Relaxed structures from a DFT study of one Ta atom on free-standing monolayer 1T-HfSe2 with two Se vacancies, one in each face and as close as they can be

They can include metastable forms and reference structures, such as a clean host or a free molecule. Learned potentials proposed many of the starting structures, and made any amorphous part.

A slab (Hf16Se30Ta, net moment 3 μB), relaxed in r2SCAN+rVV10:
47
Lattice="15.019 0 0 -7.5095 13.0068 0 0 0 17" pbc="T T F"
Se -4.559 12.408 6.575
Se 8.467 9.136 6.904
Se 0.797 2.723 7.026
Se 4.792 2.739 6.953
Se 2.82 5.949 7.043
Se -2.788 9.197 6.996
Se -0.871 12.498 7.017
Se 8.506 2.693 7.146
Se -0.971 5.94 7.09
Se 10.331 5.916 7.071
Se 6.56 5.975 7.075
Se 0.948 9.231 7.104
Se 4.651 9.326 7.148
Se 12.306 2.601 7.242
Se 2.879 12.459 7.225
Hf 2.747 1.45 8.265
Hf -6.319 11.455 8.307
Hf -4.728 8.191 8.512
Hf -2.896 11.463 8.476
Hf 6.486 1.634 8.602
Hf 4.693 4.805 8.625
Hf 0.98 4.868 8.619
Hf 2.786 8.028 8.637
Hf -0.989 8.142 8.58
Hf 6.603 8.169 8.577
Hf 8.426 4.888 8.659
Hf 12.167 4.935 8.651
Hf 0.792 11.386 8.657
Hf 10.288 1.634 8.783
Hf -0.852 1.776 8.854
Hf 4.402 11.235 8.927
Se 6.744 10.578 9.9
Se 4.59 0.582 10.136
Se 2.776 3.611 10.057
Se -4.722 10.363 10.101
Se 8.395 0.532 10.248
Se 12.335 0.5 10.225
Se 6.551 3.794 10.205
Se 0.913 7.028 10.174
Se -2.843 7.075 10.181
Se 4.73 7.054 10.158
Se 8.449 7.116 10.157
Se -1.071 10.332 10.157
Se -0.873 3.838 10.297
Se 10.316 3.842 10.254
Se 2.656 10.192 10.353
Ta -5.359 12.846 10.425

A slab (Hf16Se30Ta, net moment 3 μB), relaxed in r2SCAN+rVV10:
47
Lattice="15.019 0 0 -7.5095 13.0068 0 0 0 17" pbc="T T F"
Se 0.741 2.815 6.67
Se -4.704 12.244 6.674
Se 4.879 2.82 6.826
Se -0.979 5.969 7.013
Se 2.847 5.974 6.982
Se -2.831 9.178 7.013
Se -0.915 12.489 6.982
Se 8.512 2.738 7.1
Se 12.298 2.662 7.119
Se 6.627 6.008 7.1
Se 10.312 5.955 7.082
Se 0.943 9.218 7.068
Se 8.453 9.325 7.121
Se 4.684 9.311 7.173
Se 2.893 12.41 7.173
Hf 2.704 1.564 7.865
Hf 0.941 4.824 8.455
Hf -2.861 11.41 8.457
Hf 6.51 1.659 8.554
Hf 4.693 4.814 8.552
Hf 12.194 4.865 8.588
Hf 2.769 8.015 8.607
Hf -0.967 8.115 8.57
Hf 10.307 8.13 8.588
Hf 0.815 11.403 8.608
Hf 10.371 1.638 8.652
Hf -0.668 1.736 8.684
Hf 8.431 4.867 8.686
Hf 6.602 8.165 8.653
Hf -6.342 11.565 8.688
Hf 4.413 11.221 8.938
Se 4.46 0.632 9.945
Se 2.778 3.555 9.946
Se 12.415 0.531 10.061
Se 8.404 0.559 10.143
Se 0.917 6.961 10.119
Se 4.684 7.003 10.142
Se -1.024 10.323 10.12
Se 6.665 10.49 10.062
Se -0.821 3.796 10.199
Se 6.536 3.776 10.186
Se 10.373 3.785 10.214
Se -2.813 7.048 10.159
Se 8.463 7.094 10.214
Se -4.633 10.399 10.2
Ta 1.83 1.067 10.252
Se 2.628 10.191 10.33

A slab (Hf16Se30Ta, net moment 3 μB), relaxed in r2SCAN+rVV10:
47
Lattice="15.019 0 0 -7.5095 13.0068 0 0 0 17" pbc="T T F"
Se 0.948 2.706 6.811
Se 12.112 2.712 6.799
Se 10.309 5.954 6.846
Se 8.402 9.137 6.799
Se -4.694 12.479 6.811
Se 4.687 2.709 6.916
Se 8.418 2.688 6.926
Se -0.949 5.96 6.865
Se 2.86 5.996 6.903
Se 6.535 5.95 6.926
Se -2.824 9.208 6.865
Se 0.983 9.241 6.939
Se -0.888 12.49 6.903
Se 4.696 9.351 7.012
Se 2.934 12.402 7.012
Hf -0.969 1.716 8.281
Hf -6.51 11.314 8.281
Hf 2.83 1.636 8.37
Hf 10.348 1.622 8.447
Hf 0.938 4.891 8.391
Hf 12.151 4.881 8.412
Hf -0.94 8.131 8.398
Hf 10.301 8.086 8.412
Hf 6.576 8.154 8.447
Hf -2.807 11.377 8.391
Hf 6.584 1.618 8.519
Hf 4.691 4.897 8.519
Hf 8.418 4.863 8.465
Hf 2.828 8.113 8.505
Hf 0.929 11.403 8.505
Hf 4.634 11.35 8.79
Se -0.907 3.695 9.941
Se -4.765 10.377 9.941
Se 4.592 0.521 9.984
Se 2.745 3.72 9.984
Se 10.331 3.812 10.005
Se -2.828 7.041 9.976
Se 0.909 7.017 9.991
Se 8.465 7.045 10.005
Se -0.98 10.289 9.991
Se 8.443 0.551 10.07
Se 12.218 0.688 10.095
Se 6.576 3.799 10.061
Se 4.696 7.041 10.07
Se 6.703 10.242 10.095
Se 2.783 10.28 10.201
Ta 7.053 12.747 10.179

A slab (Hf16Se30Ta, net moment 5 μB), relaxed in r2SCAN+rVV10:
47
Lattice="15.019 0 0 -7.5095 13.0068 0 0 0 17" pbc="T T F"
Se 4.778 9.146 6.648
Se 2.792 12.575 6.642
Se 0.931 9.213 6.71
Se 4.696 2.713 6.847
Se 12.071 2.89 6.814
Se 2.777 5.856 6.845
Se 10.272 5.94 6.816
Se 8.537 9.036 6.838
Se 8.376 2.744 6.85
Se -0.913 5.936 6.889
Se 6.563 5.895 6.852
Se -2.83 9.255 6.898
Se -1.059 12.485 6.85
Se 0.693 2.321 7.302
Se -5.157 12.426 7.336
Hf 4.65 11.363 8.028
Hf 2.831 8.161 8.23
Hf 0.968 11.387 8.23
Hf 10.267 1.673 8.311
Hf -0.925 8.141 8.348
Hf 6.582 8.06 8.322
Hf 3.043 1.757 8.446
Hf 6.642 1.617 8.482
Hf 4.721 4.945 8.481
Hf 8.462 4.89 8.499
Hf 0.918 4.984 8.535
Hf -2.919 5.063 8.48
Hf -4.588 7.958 8.49
Ta 7.205 12.822 8.478
Hf -2.74 11.315 8.551
Hf 13.62 2.299 8.753
Hf 8.803 10.636 8.815
Se 12.303 0.402 9.823
Se 2.891 10.345 9.771
Se 6.481 10.456 9.838
Se 8.519 0.504 9.933
Se 4.689 7.127 9.933
Se 1.032 7.161 9.938
Se -0.786 10.32 9.941
Se 4.688 0.555 10.039
Se 2.818 3.785 10.031
Se 6.569 3.797 10.026
Se 10.34 3.761 10.009
Se 8.423 7.078 10.02
Se -2.67 7.124 10.072
Se -0.924 4.184 10.324
Se -4.321 10.105 10.357

A slab (Hf16Se30Ta, net moment 3 μB), relaxed in r2SCAN+rVV10:
47
Lattice="15.019 0 0 -7.5095 13.0068 0 0 0 17" pbc="T T F"
Se 4.949 2.864 6.752
Se 0.791 2.769 6.856
Se 2.855 6.012 6.948
Se 8.38 9.045 6.864
Se 10.364 5.923 7.03
Se -0.999 5.988 6.968
Se 6.633 5.964 6.989
Se -2.849 9.249 7.009
Se 0.907 9.256 7.03
Se -0.954 12.466 7.011
Se 8.581 2.681 7.054
Se 4.716 9.312 7.106
Se 2.9 12.43 7.137
Se 12.367 2.574 7.168
Se -4.889 12.474 7.199
Hf 2.914 1.957 8.064
Hf 0.928 4.967 8.449
Hf 8.119 11.168 8.353
Hf 6.595 1.638 8.503
Hf 4.785 4.9 8.529
Hf 2.781 8.101 8.523
Hf 10.294 8.152 8.518
Hf 8.508 4.843 8.606
Hf -2.804 4.871 8.592
Hf 6.562 8.039 8.61
Hf -1.007 8.175 8.551
Hf -2.885 11.419 8.64
Hf 0.834 11.398 8.604
Hf 10.386 1.605 8.682
Hf -0.728 1.632 8.765
Hf 4.502 11.28 8.863
Ta -5.333 12.899 9.837
Se 4.632 0.717 10.006
Se 2.795 3.718 9.962
Se 6.582 3.802 10.107
Se 0.925 7.026 10.075
Se 4.657 7.014 10.136
Se 8.473 7.038 10.134
Se -2.828 7.056 10.129
Se -4.895 10.338 10.067
Se 12.377 0.506 10.193
Se 8.421 0.551 10.165
Se -0.793 3.787 10.153
Se 10.378 3.799 10.204
Se 2.69 10.217 10.248
Se -1.006 10.311 10.196
Se 6.575 10.266 10.204

A slab (Hf16Se30Ta, net moment 1 μB), relaxed in r2SCAN+rVV10:
47
Lattice="15.019 0 0 -7.5095 13.0068 0 0 0 17" pbc="T T F"
Se 1.005 2.671 6.548
Se -4.696 12.55 6.547
Se 12.08 2.707 6.592
Se 4.968 2.874 6.574
Se -0.963 5.964 6.619
Se 8.379 9.119 6.594
Se -2.83 9.198 6.62
Se 10.265 5.933 6.693
Se 2.877 6.085 6.741
Se -0.805 12.463 6.741
Se 8.521 2.707 6.813
Se 6.599 6.035 6.813
Se 0.961 9.231 6.833
Se 4.648 9.508 7.205
Se 3.043 12.287 7.203
Ta 5.768 12.009 7.526
Hf -0.981 1.808 7.942
Hf 3.141 1.818 7.877
Hf -6.438 11.265 7.944
Hf 0.962 4.891 8.137
Hf -2.798 11.401 8.139
Hf -2.834 4.927 8.222
Hf -4.664 8.097 8.222
Hf -1.005 8.095 8.195
Hf 6.674 1.638 8.369
Hf 10.326 1.668 8.412
Hf 8.474 4.897 8.4
Hf 4.752 4.966 8.369
Hf 6.603 8.115 8.412
Hf 2.685 8.063 8.487
Hf 0.81 11.306 8.489
Hf 4.118 11.056 9.42
Se 12.537 0.502 9.714
Se 4.586 0.59 9.678
Se -0.891 3.708 9.699
Se 2.798 3.683 9.678
Se -4.749 10.39 9.7
Se 6.698 10.617 9.714
Se -2.826 7.046 9.816
Se 6.6 3.815 9.939
Se 10.42 3.815 9.919
Se 0.795 6.88 9.85
Se 8.509 7.125 9.918
Se -1.159 10.262 9.852
Se 8.468 0.582 9.986
Se 4.734 7.05 9.985
Se 2.148 9.916 10.453

A slab (Hf16Se30Ta, net moment 1 μB), relaxed in r2SCAN+rVV10:
47
Lattice="15.019 0 0 -7.5095 13.0068 0 0 0 17" pbc="T T F"
Se 11.631 3.099 6.533
Se 1.208 2.809 6.95
Se 8.211 2.764 7.032
Se -0.936 5.809 7.103
Se 10.081 6.085 7.088
Se -2.87 9.133 7.139
Se 0.948 9.111 7.091
Se -0.988 12.443 7.093
Se 2.893 12.37 7.071
Se 4.68 2.667 7.184
Se 2.857 5.93 7.184
Se 4.742 9.121 7.158
Se -4.757 12.329 7.182
Se 6.49 5.938 7.255
Se 8.374 9.226 7.3
Ta 0.475 0.404 7.7
Hf -1.236 2.79 7.814
Hf 10.179 1.749 8.253
Hf 11.987 5.064 8.607
Hf -0.98 8.099 8.641
Hf 0.879 11.338 8.565
Hf 2.776 8.033 8.732
Hf 4.576 11.122 8.686
Hf -2.832 11.309 8.698
Hf 6.542 1.544 8.764
Hf 2.9 1.582 8.762
Hf 4.704 4.813 8.845
Hf 1.02 4.929 8.791
Hf 8.388 4.897 8.781
Hf 10.328 8.046 8.797
Se 13.259 0.506 8.896
Hf 6.551 8.032 8.883
Hf 8.584 11.071 9.053
Se 8.605 0.551 10.091
Se 10.327 3.624 10.103
Se -1.056 3.859 10.121
Se -0.881 10.255 10.191
Se 4.694 0.448 10.318
Se 2.731 3.684 10.35
Se 6.561 3.719 10.345
Se -2.788 7.057 10.321
Se 0.904 7.051 10.305
Se 2.779 10.325 10.254
Se 4.619 7.001 10.391
Se 8.442 6.967 10.408
Se 6.481 10.302 10.376
Se -4.504 10.221 10.467

A slab (Hf16Se30Ta, net moment 3 μB), relaxed in r2SCAN+rVV10:
47
Lattice="15.019 0 0 -7.5095 13.0068 0 0 0 17" pbc="T T F"
Se -4.82 11.759 6.406
Se 5.262 3.12 6.687
Se -0.969 12.408 7.009
Se -2.833 8.996 7.129
Se 8.622 2.715 7.216
Se 8.41 9.031 7.219
Se 0.936 9.092 7.239
Se -0.909 5.847 7.348
Se 10.372 5.84 7.261
Se 6.699 6.064 7.319
Se 2.88 12.392 7.329
Se 12.233 2.59 7.357
Se 0.791 2.68 7.357
Se 2.84 5.789 7.403
Se 4.666 9.21 7.394
Ta 2.019 0.464 7.92
Hf 3.26 2.939 8.18
Hf -3.03 11.292 8.434
Hf 6.537 1.699 8.458
Hf 0.746 11.379 8.662
Hf 10.332 7.989 8.824
Hf -0.988 8.132 8.789
Hf 8.527 11.081 8.785
Hf 10.24 1.541 8.912
Hf 13.972 1.674 8.938
Hf 8.489 4.842 8.906
Hf 12.145 4.866 8.91
Hf 2.763 8.037 8.861
Hf 4.942 5.197 9.008
Hf 6.609 8.151 8.96
Hf 0.824 4.957 9.096
Hf 4.374 11.167 9.084
Se 4.071 0.753 9.451
Se -1.148 10.384 10.196
Se 8.217 0.512 10.267
Se 6.609 3.651 10.331
Se -4.622 10.231 10.299
Se 12.252 0.437 10.399
Se -2.82 7.01 10.438
Se 6.581 10.459 10.376
Se 10.334 3.704 10.476
Se 2.911 3.979 10.487
Se 8.491 6.998 10.461
Se 0.851 7.126 10.488
Se 2.549 10.225 10.484
Se -0.945 3.668 10.552
Se 4.699 7.213 10.594

A slab (Hf16Se30Ta, net moment 3 μB), relaxed in r2SCAN+rVV10:
47
Lattice="15.019 0 0 -7.5095 13.0068 0 0 0 17" pbc="T T F"
Se 0.943 2.72 6.813
Se 8.535 2.684 6.814
Se 4.838 2.775 6.762
Se -2.85 9.194 6.801
Se 8.323 9.204 6.849
Se -0.892 12.444 6.842
Se -4.848 12.49 6.817
Se 12.422 2.667 6.948
Se 10.356 5.939 6.885
Se -0.947 5.955 6.878
Se 2.87 5.972 6.874
Se 6.604 5.963 6.932
Se 0.947 9.194 6.896
Se 4.729 9.254 7.027
Se 2.909 12.283 6.999
Ta 12.873 0.107 7.166
Hf 3.023 1.719 8.149
Hf 8.256 11.353 8.237
Hf -2.853 11.394 8.324
Hf 6.691 1.597 8.406
Hf 10.405 1.587 8.367
Hf 0.969 4.967 8.4
Hf -4.687 8.126 8.418
Hf -0.981 8.155 8.399
Hf 8.533 4.832 8.463
Hf -2.765 4.851 8.502
Hf 4.749 4.89 8.486
Hf 2.747 8.094 8.477
Hf 0.938 11.357 8.499
Hf 6.592 8.026 8.555
Hf -0.607 1.85 8.673
Hf 4.62 11.029 8.914
Se 12.417 0.507 9.803
Se -4.839 10.421 9.834
Se 4.626 0.563 9.873
Se 2.807 3.686 9.907
Se 8.482 0.53 9.997
Se 6.617 3.74 9.978
Se 10.372 3.742 10.004
Se 0.896 7.035 10.022
Se 8.522 7.008 10.043
Se -2.838 7.083 9.984
Se -1.049 10.317 9.951
Se 4.669 6.982 10.063
Se 6.736 10.229 10.142
Se -0.856 3.966 10.154
Se 2.587 10.138 10.238

A slab (Hf16Se30Ta, net moment 3 μB), relaxed in r2SCAN+rVV10:
47
Lattice="15.019 0 0 -7.5095 13.0068 0 0 0 17" pbc="T T F"
Ta 6.553 11.078 6.574
Se 12.118 2.692 6.708
Se 4.85 2.813 6.653
Se 0.895 2.592 6.78
Se 8.461 2.74 6.83
Se -0.99 6.011 6.752
Se 2.837 6.019 6.759
Se 10.298 6.016 6.824
Se 6.592 6.11 6.849
Se 0.933 9.247 6.801
Se -2.893 9.264 6.847
Se -0.978 12.456 6.845
Se 4.693 9.338 6.87
Se 8.39 9.29 6.901
Se 2.979 12.425 6.946
Se -5.033 12.473 7.098
Hf 3.073 1.821 8.077
Hf 13.894 1.643 8.152
Hf 0.935 4.931 8.224
Hf -0.952 8.169 8.346
Hf 6.66 1.62 8.368
Hf 10.3 1.602 8.384
Hf 8.447 4.946 8.425
Hf 4.746 5.024 8.35
Hf 12.156 4.954 8.354
Hf 2.835 8.223 8.406
Hf -2.88 11.391 8.426
Hf 0.984 11.362 8.38
Hf 10.273 8.208 8.491
Hf 6.525 8.258 8.528
Hf 8.242 11.224 8.691
Hf 4.864 11.371 8.74
Se -0.911 3.668 9.764
Se 2.776 3.752 9.781
Se 4.603 0.651 9.857
Se 6.537 3.811 9.902
Se 10.346 3.827 9.914
Se -2.796 7.036 9.934
Se 0.908 7.004 9.861
Se -0.961 10.331 9.929
Se 8.443 0.549 9.961
Se 12.246 0.688 9.978
Se 4.616 7.021 9.989
Se 8.434 7.03 10.008
Se 2.727 10.244 10.051
Se -4.654 10.262 10.095
Se 6.54 10.171 10.426

A slab (Hf16Se30Ta, net moment 3 μB), relaxed in r2SCAN+rVV10:
47
Lattice="15.019 0 0 -7.5095 13.0068 0 0 0 17" pbc="T T F"
Se 11.635 3.108 6.53
Se 1.211 2.808 6.956
Se 8.218 2.764 7.034
Se -0.929 5.813 7.104
Se 10.084 6.089 7.088
Se -2.865 9.137 7.141
Se 0.954 9.114 7.09
Se -0.986 12.445 7.094
Se 2.9 12.372 7.068
Se 4.684 2.669 7.186
Se 2.861 5.932 7.186
Se 4.749 9.123 7.159
Se -4.761 12.333 7.191
Se 6.495 5.94 7.255
Se 8.379 9.228 7.303
Ta 0.468 0.406 7.718
Hf -1.235 2.796 7.813
Hf 10.192 1.75 8.253
Hf 11.991 5.072 8.607
Hf -0.975 8.104 8.641
Hf 0.886 11.343 8.562
Hf 2.783 8.037 8.731
Hf 4.585 11.128 8.686
Hf -2.828 11.313 8.699
Hf 6.549 1.548 8.765
Hf 2.904 1.585 8.766
Hf 4.71 4.815 8.846
Hf 1.024 4.932 8.795
Hf 8.394 4.898 8.781
Hf 10.332 8.048 8.799
Se 13.249 0.521 8.909
Hf 6.557 8.033 8.885
Hf 8.588 11.07 9.059
Se 8.614 0.553 10.09
Se 10.333 3.628 10.103
Se -1.052 3.865 10.122
Se -0.874 10.261 10.19
Se 4.7 0.451 10.32
Se 6.567 3.721 10.346
Se -2.781 7.061 10.324
Se 0.911 7.056 10.305
Se 2.786 10.329 10.251
Se 2.736 3.688 10.353
Se 4.624 7.003 10.392
Se 8.447 6.967 10.409
Se 6.485 10.304 10.379
Se -4.496 10.222 10.47
